ZrNb3Co (R3m)

ZrNb3Co was built from Ti4Ru (R-3m; itself a constructed crystal) by replacing Ti by Zr, then replacing 75% of the Zr by Nb in an ordered pattern, then replacing Ru by Co.

The geometry is from r2SCAN (VASP, 450 eV cutoff) under symmetry constraints. Single-point runs followed with the hybrid HSE06 (VASP). Values from PBEsol (VASP) and the machine-learned potential PET-OMat-S follow a separate relaxation.

Computing times, on virtual CPUs of a shared Intel Xeon server
Method | k-points | One run
r2SCAN (VASP) | 10×10×10 | 3.6 min on 6 CPUs
PBEsol (VASP) | 10×10×10 | 2.6 min on 1 CPU
MS-PBEl (VASP) | 10×10×10 | 10 min on 2 CPUs
revTPSS (VASP) | 10×10×10 | 12 min on 2 CPUs
HSE06 (VASP) | 8×8×8 | 44 min on 16 CPUs
PET-OMat-S | n/a | under 1 s on 1 CPU
One run is the wall time to compute the 5-atom cell from scratch, at fixed geometry with those k-points, plus any analysis of its bands, orbitals and charges, which differs between methods. HSE06 (VASP) takes its exact exchange from every second k-point along each axis.

The properties listed below are for a state with no moment on Co. HSE06 tends to make a metal's bands too wide and its moments too large, so a GGA is often nearer to measurement. The density of states is a broadened average over interpolated bands, and can be 20% or more from the value at the Fermi level itself.

data_ZrNb3Co
_symmetry_space_group_name_H-M 'R3m'
_symmetry_Int_Tables_number 160
_cell_length_a 4.654
_cell_length_b 4.654
_cell_length_c 13.614
_cell_angle_alpha 90
_cell_angle_beta 90
_cell_angle_gamma 120
loop_
_atom_site_label
_atom_site_fract_x
_atom_site_fract_y
_atom_site_fract_z
Zr1 0 0 0.8094
Nb1 0 0 0.1974
Nb2 0 0 0.5985
Nb3 0 0 0.3901
Co1 0 0 0.0046

Property | Method and value
Formation energy (eV/atom) | r2SCAN gives 0.140, PBEsol gives 0.068, PET-OMat-S gives 0.090
Volume per atom (Å³) | r2SCAN gives 17.02, PBEsol gives 16.54, PET-OMat-S gives 17.35
Bulk modulus (GPa) | PET-OMat-S gives 149
Density of states at E_F (states/eV per atom) | r2SCAN gives 0.92, HSE06 gives 0.52, PBEsol gives 0.97

It has no band gap in r2SCAN, and the states at the Fermi level are mainly Nb d and Co d. It has none in HSE06 either.

At 0 K, PET-OMat-S finds no imaginary vibration in a supercell of 40 atoms. In r2SCAN it is unstable against its elements.